Relaxed structures from a DFT study of BH3 adsorbed on Mo(110) precovered with 8.0 O per nm²

They can include metastable forms and reference structures, such as a clean host or a free molecule. Learned potentials proposed many of the starting structures, and made any amorphous part.

A slab (BH3Mo64O9), relaxed in rev-vdW-DF2 with the first 32 atoms held:
77
Lattice="10.9074 0 0 -3.6358 10.2836 0 0 0 22.5" pbc="T T F"
Mo 0 0 6
Mo 2.727 0 6
Mo 5.454 0 6
Mo 8.181 0 6
Mo -0.909 2.571 6
Mo 1.818 2.571 6
Mo 4.545 2.571 6
Mo 7.272 2.571 6
Mo -1.818 5.142 6
Mo 0.909 5.142 6
Mo 3.636 5.142 6
Mo 6.363 5.142 6
Mo -2.727 7.713 6
Mo 0 7.713 6
Mo 2.727 7.713 6
Mo 5.454 7.713 6
Mo 0.909 1.285 8.226
Mo 3.636 1.285 8.226
Mo 6.363 1.285 8.226
Mo 9.089 1.285 8.226
Mo 0 3.856 8.226
Mo 2.727 3.856 8.226
Mo 5.454 3.856 8.226
Mo 8.181 3.856 8.226
Mo -0.909 6.427 8.226
Mo 1.818 6.427 8.226
Mo 4.545 6.427 8.226
Mo 7.272 6.427 8.226
Mo -1.818 8.998 8.226
Mo 0.909 8.998 8.226
Mo 3.636 8.998 8.226
Mo 6.363 8.998 8.226
Mo 2.723 0.005 10.404
Mo 8.188 0.001 10.405
Mo -3.624 10.278 10.417
Mo 1.805 10.27 10.428
Mo 7.269 2.533 10.467
Mo 1.8 2.57 10.492
Mo 4.535 2.576 10.505
Mo 9.992 2.558 10.501
Mo 6.356 5.149 10.46
Mo 9.079 5.127 10.515
Mo 0.901 5.154 10.464
Mo 3.638 5.153 10.491
Mo -2.721 7.715 10.491
Mo 0.009 7.698 10.491
Mo 2.759 7.72 10.469
Mo 5.446 7.746 10.465
Mo 6.477 1.272 12.648
Mo 7.233 6.431 12.65
Mo 3.576 9.036 12.633
Mo 0.805 9.055 12.583
Mo 1.033 1.237 12.668
Mo 3.751 1.252 12.689
Mo 9.205 1.26 12.655
Mo 2.624 3.933 12.7
Mo 5.486 3.864 12.667
Mo 1.788 6.476 12.71
Mo -1.86 9.019 12.656
Mo 6.295 9.036 12.654
Mo 0.077 3.893 12.773
Mo 8.076 3.888 12.784
Mo -0.866 6.36 12.754
Mo 4.573 6.381 12.808
O -0.335 2.221 13.832
O 2.399 2.208 13.843
O 5.146 2.216 13.83
O 4.91 8.049 13.837
O 7.675 8.087 13.817
O 2.136 8.202 13.814
O 7.861 2.215 13.857
O 4.113 4.766 13.878
O 8.503 5.48 13.876
B 0.505 5.549 14.392
H 1.641 5.963 14.7
H 0.297 4.409 14.828
H -0.373 6.37 14.757

A slab (BH3Mo64O9), relaxed in rev-vdW-DF2 with the first 32 atoms held:
77
Lattice="10.9074 0 0 -3.6358 10.2836 0 0 0 22.5" pbc="T T F"
Mo 0 0 6
Mo 2.727 0 6
Mo 5.454 0 6
Mo 8.181 0 6
Mo -0.909 2.571 6
Mo 1.818 2.571 6
Mo 4.545 2.571 6
Mo 7.272 2.571 6
Mo -1.818 5.142 6
Mo 0.909 5.142 6
Mo 3.636 5.142 6
Mo 6.363 5.142 6
Mo -2.727 7.713 6
Mo 0 7.713 6
Mo 2.727 7.713 6
Mo 5.454 7.713 6
Mo 0.909 1.285 8.226
Mo 3.636 1.285 8.226
Mo 6.363 1.285 8.226
Mo 9.089 1.285 8.226
Mo 0 3.856 8.226
Mo 2.727 3.856 8.226
Mo 5.454 3.856 8.226
Mo 8.181 3.856 8.226
Mo -0.909 6.427 8.226
Mo 1.818 6.427 8.226
Mo 4.545 6.427 8.226
Mo 7.272 6.427 8.226
Mo -1.818 8.998 8.226
Mo 0.909 8.998 8.226
Mo 3.636 8.998 8.226
Mo 6.363 8.998 8.226
Mo 1.791 2.599 10.439
Mo 7.279 2.564 10.448
Mo -0.006 7.713 10.433
Mo 2.738 7.717 10.422
Mo 5.438 7.72 10.437
Mo 2.705 0.009 10.492
Mo 5.44 0 10.507
Mo 10.888 0.012 10.494
Mo 4.53 2.591 10.501
Mo 9.979 2.561 10.481
Mo -1.801 5.125 10.503
Mo 0.893 5.144 10.468
Mo 3.612 5.156 10.472
Mo 6.341 5.165 10.453
Mo 8.175 7.707 10.464
Mo 4.552 10.265 10.473
Mo 7.228 6.438 12.587
Mo 1.763 6.529 12.562
Mo 3.645 9.01 12.645
Mo 0.902 1.326 12.671
Mo 6.353 1.331 12.66
Mo 3.454 1.398 12.719
Mo 0.075 3.842 12.703
Mo 5.446 3.825 12.669
Mo 2.673 3.909 12.681
Mo 8.09 3.907 12.682
Mo 4.527 6.465 12.723
Mo -1.734 8.993 12.703
Mo 0.963 9.008 12.696
Mo 6.398 8.999 12.718
Mo 8.956 1.316 12.811
Mo -0.969 6.525 12.773
O 4.987 2.22 13.841
O 9.47 2.916 13.84
O 4.046 4.801 13.839
O 8.465 5.518 13.846
O -3.086 10.031 13.847
O 2.342 9.973 13.828
O 5.975 7.32 13.883
O 5.012 9.939 13.876
O -0.371 9.985 13.864
B 0.59 5.585 14.248
H 1.689 6.147 14.538
H 0.493 4.451 14.747
H -0.362 6.319 14.656

A slab (BH3Mo64O9), relaxed in rev-vdW-DF2 with the first 32 atoms held:
77
Lattice="10.9074 0 0 -3.6358 10.2836 0 0 0 22.5" pbc="T T F"
Mo 0 0 6
Mo 2.727 0 6
Mo 5.454 0 6
Mo 8.181 0 6
Mo -0.909 2.571 6
Mo 1.818 2.571 6
Mo 4.545 2.571 6
Mo 7.272 2.571 6
Mo -1.818 5.142 6
Mo 0.909 5.142 6
Mo 3.636 5.142 6
Mo 6.363 5.142 6
Mo -2.727 7.713 6
Mo 0 7.713 6
Mo 2.727 7.713 6
Mo 5.454 7.713 6
Mo 0.909 1.285 8.226
Mo 3.636 1.285 8.226
Mo 6.363 1.285 8.226
Mo 9.089 1.285 8.226
Mo 0 3.856 8.226
Mo 2.727 3.856 8.226
Mo 5.454 3.856 8.226
Mo 8.181 3.856 8.226
Mo -0.909 6.427 8.226
Mo 1.818 6.427 8.226
Mo 4.545 6.427 8.226
Mo 7.272 6.427 8.226
Mo -1.818 8.998 8.226
Mo 0.909 8.998 8.226
Mo 3.636 8.998 8.226
Mo 6.363 8.998 8.226
Mo 2.736 0.002 10.423
Mo 5.427 0.019 10.381
Mo 2.712 7.738 10.431
Mo -3.63 10.273 10.43
Mo 4.53 10.279 10.422
Mo 1.803 2.575 10.515
Mo 4.549 2.554 10.474
Mo 7.246 2.557 10.47
Mo 9.98 2.579 10.511
Mo 3.644 5.141 10.46
Mo 6.356 5.126 10.5
Mo 9.074 5.149 10.451
Mo 0.888 5.163 10.525
Mo -2.71 7.716 10.496
Mo 0.002 7.744 10.454
Mo 5.468 7.699 10.515
Mo 3.519 9.07 12.549
Mo 6.44 1.29 12.638
Mo 0.873 8.98 12.623
Mo 3.715 1.238 12.665
Mo 1.014 1.258 12.688
Mo 9.198 1.282 12.668
Mo 2.73 3.88 12.665
Mo 8.162 3.9 12.721
Mo -0.985 6.393 12.729
Mo 1.817 6.388 12.693
Mo 7.276 6.391 12.701
Mo 4.41 6.522 12.691
Mo -1.948 9.048 12.676
Mo 6.248 9.075 12.684
Mo 5.329 3.931 12.842
Mo -0.161 3.952 12.823
O 2.4 2.226 13.831
O 5.091 2.243 13.847
O 7.817 2.186 13.833
O 0.406 7.455 13.827
O 7.625 8.115 13.841
O 4.798 8.194 13.823
O -0.325 2.174 13.877
O 1.43 4.782 13.881
O 5.776 5.572 13.876
B -1.577 4.932 14.481
H 8.13 4.521 14.575
H -1.578 6.199 14.582
H -0.944 4.475 15.401

A slab (BH3Mo64O9), relaxed in rev-vdW-DF2 with the first 32 atoms held:
77
Lattice="10.9074 0 0 -3.6358 10.2836 0 0 0 22.5" pbc="T T F"
Mo 0 0 6
Mo 2.727 0 6
Mo 5.454 0 6
Mo 8.181 0 6
Mo -0.909 2.571 6
Mo 1.818 2.571 6
Mo 4.545 2.571 6
Mo 7.272 2.571 6
Mo -1.818 5.142 6
Mo 0.909 5.142 6
Mo 3.636 5.142 6
Mo 6.363 5.142 6
Mo -2.727 7.713 6
Mo 0 7.713 6
Mo 2.727 7.713 6
Mo 5.454 7.713 6
Mo 0.909 1.285 8.226
Mo 3.636 1.285 8.226
Mo 6.363 1.285 8.226
Mo 9.089 1.285 8.226
Mo 0 3.856 8.226
Mo 2.727 3.856 8.226
Mo 5.454 3.856 8.226
Mo 8.181 3.856 8.226
Mo -0.909 6.427 8.226
Mo 1.818 6.427 8.226
Mo 4.545 6.427 8.226
Mo 7.272 6.427 8.226
Mo -1.818 8.998 8.226
Mo 0.909 8.998 8.226
Mo 3.636 8.998 8.226
Mo 6.363 8.998 8.226
Mo 8.168 0.009 10.434
Mo 10.89 0.004 10.438
Mo 0.91 5.144 10.435
Mo 5.44 7.75 10.44
Mo -0.912 10.273 10.428
Mo 1.832 10.268 10.441
Mo 1.801 2.559 10.482
Mo 4.53 2.565 10.516
Mo 7.272 2.57 10.492
Mo 9.985 2.579 10.486
Mo 3.626 5.138 10.466
Mo 6.365 5.132 10.459
Mo 9.08 5.137 10.487
Mo -2.708 7.698 10.501
Mo 0.009 7.715 10.496
Mo 2.712 7.725 10.477
Mo 6.392 1.276 12.64
Mo -0.011 3.87 12.648
Mo 4.593 6.423 12.557
Mo 6.338 9.03 12.564
Mo 1.013 1.27 12.676
Mo 3.713 1.256 12.679
Mo 9.149 1.303 12.709
Mo 2.638 3.946 12.716
Mo 5.422 3.919 12.748
Mo -0.824 6.322 12.696
Mo 1.8 6.411 12.672
Mo 7.195 6.486 12.699
Mo -1.879 9.043 12.681
Mo 0.832 9.034 12.676
Mo 8.081 3.907 12.823
Mo 3.6 9.078 12.816
O 2.374 2.22 13.842
O 5.086 2.178 13.847
O -0.335 2.298 13.842
O 2.263 7.98 13.835
O -0.529 8.057 13.826
O 7.614 8.116 13.831
O 7.758 2.246 13.868
O 8.569 5.521 13.878
O 5.067 9.899 13.881
B 4.079 5.027 14.279
H 4.259 6.26 14.526
H 5.065 4.383 14.719
H 3.016 4.587 14.755

A slab (Mo64O9), relaxed in rev-vdW-DF2 with the first 32 atoms held:
73
Lattice="10.9074 0 0 -3.6358 10.2836 0 0 0 22.5" pbc="T T F"
Mo 0 0 6
Mo 2.727 0 6
Mo 5.454 0 6
Mo 8.181 0 6
Mo -0.909 2.571 6
Mo 1.818 2.571 6
Mo 4.545 2.571 6
Mo 7.272 2.571 6
Mo -1.818 5.142 6
Mo 0.909 5.142 6
Mo 3.636 5.142 6
Mo 6.363 5.142 6
Mo -2.727 7.713 6
Mo 0 7.713 6
Mo 2.727 7.713 6
Mo 5.454 7.713 6
Mo 0.909 1.285 8.226
Mo 3.636 1.285 8.226
Mo 6.363 1.285 8.226
Mo 9.089 1.285 8.226
Mo 0 3.856 8.226
Mo 2.727 3.856 8.226
Mo 5.454 3.856 8.226
Mo 8.181 3.856 8.226
Mo -0.909 6.427 8.226
Mo 1.818 6.427 8.226
Mo 4.545 6.427 8.226
Mo 7.272 6.427 8.226
Mo -1.818 8.998 8.226
Mo 0.909 8.998 8.226
Mo 3.636 8.998 8.226
Mo 6.363 8.998 8.226
Mo 1.796 2.601 10.431
Mo -0.006 7.716 10.418
Mo 5.436 7.72 10.443
Mo 2.704 0.006 10.491
Mo 5.441 0.001 10.507
Mo 10.886 0.017 10.49
Mo 4.533 2.588 10.498
Mo 7.273 2.578 10.457
Mo 9.975 2.576 10.487
Mo -1.813 5.143 10.48
Mo 0.907 5.141 10.462
Mo 3.625 5.146 10.47
Mo 6.343 5.168 10.461
Mo 2.725 7.697 10.461
Mo 8.17 7.713 10.455
Mo 4.546 10.273 10.479
Mo 0.031 3.801 12.647
Mo 7.256 6.444 12.591
Mo 1.729 6.505 12.561
Mo 0.892 1.325 12.669
Mo 6.339 1.332 12.669
Mo 3.433 1.4 12.714
Mo 5.424 3.839 12.679
Mo 2.619 3.915 12.699
Mo 8.078 3.896 12.701
Mo -0.926 6.474 12.668
Mo 4.54 6.483 12.728
Mo -1.733 8.993 12.677
Mo 0.971 8.979 12.708
Mo 3.647 9.017 12.66
Mo 6.405 8.995 12.72
Mo 8.927 1.304 12.804
O 4.965 2.232 13.839
O 9.517 2.924 13.835
O 3.976 4.847 13.835
O 8.617 5.538 13.815
O -3.07 10.024 13.841
O -0.366 9.97 13.849
O 2.337 9.976 13.839
O 6 7.313 13.887
O 5.03 9.936 13.89
